Relaxed crystal structures

SrNiO3 (P63mc), relaxed in r2SCAN+U:
{"group": "P6_3mc", "cell": {"a": 5.386, "c": 4.765}, "sites": [["Sr", "2b", "1/3", "2/3", 0.81], ["Ni", "2a", 0, 0, -0.0013], ["O", "6c", 0.1532, 0.3064, 0.2471]]}

RaNiO3 (P63/mmc), relaxed in r2SCAN+U:
{"group": "P6_3/mmc", "cell": {"a": 5.8, "c": 4.802}, "sites": [["Ra", "2d", "1/3", "2/3", 0.75], ["Ni", "2a", 0, 0, 0], ["O", "6h", 0.1431, 0.2862, 0.25]]}

KNiIO6 (P312), relaxed in r2SCAN+U:
{"group": "P312", "cell": {"a": 4.953, "c": 6.077}, "sites": [["K", "1a", 0, 0, 0], ["Ni", "1d", "1/3", "2/3", 0.5], ["I", "1f", "2/3", "1/3", 0.5], ["O", "6l", 0.3742, -0.0023, 0.3266]]}

RaBaNi2O6 (P-6m2), relaxed in r2SCAN+U:
{"group": "P-6m2", "cell": {"a": 5.729, "c": 4.791}, "sites": [["Ba", "1c", "1/3", "2/3", 0], ["Ra", "1f", "2/3", "1/3", 0.5], ["Ni", "2g", 0, 0, 0.25], ["O", "3j", 0.8553, 0.1447, 0], ["O", "3k", 0.145, 0.855, 0.5]]}

KNi2CoO6 (P-31m), relaxed in r2SCAN+U:
{"group": "P-31m", "cell": {"a": 4.815, "c": 6.403}, "sites": [["K", "1b", 0, 0, 0.5], ["Co", "1a", 0, 0, 0], ["Ni", "2c", "1/3", "2/3", 0], ["O", "6k", 0.3381, 0, 0.1509]]}

RbNi2CoO6 (P-31m), relaxed in r2SCAN+U:
{"group": "P-31m", "cell": {"a": 4.821, "c": 6.715}, "sites": [["Rb", "1b", 0, 0, 0.5], ["Co", "1a", 0, 0, 0], ["Ni", "2c", "1/3", "2/3", 0], ["O", "6k", 0.3383, 0, 0.1437]]}

CsNi2CoO6 (P-31m), relaxed in r2SCAN+U:
{"group": "P-31m", "cell": {"a": 4.826, "c": 7.077}, "sites": [["Cs", "1b", 0, 0, 0.5], ["Co", "1a", 0, 0, 0], ["Ni", "2c", "1/3", "2/3", 0], ["O", "6k", 0.3385, 0, 0.1361]]}

KNi2CoO6 (Cmcm), relaxed in r2SCAN+U:
{"group": "Cmcm", "cell": {"a": 8.35, "b": 4.82, "c": 12.745}, "sites": [["K", "4c", 0, 0.6729, 0.25], ["Co", "4a", 0, 0, 0], ["Ni", "8e", 0.3331, 0, 0], ["O", "8f", 0, 0.3381, 0.0756], ["O", "16h", 0.1689, 0.8311, 0.0757]]}

KNi2CoO6 (C2/m), relaxed in r2SCAN+U:
{"group": "C2/m", "cell": {"a": 4.821, "b": 8.349, "c": 6.59, "beta": 104.67}, "sites": [["K", "2d", 0, 0.5, 0.5], ["Co", "2a", 0, 0, 0], ["Ni", "4g", 0, 0.3331, 0], ["O", "4i", 0.7143, 0, 0.1511], ["O", "8j", 0.2214, 0.1689, 0.1514]]}
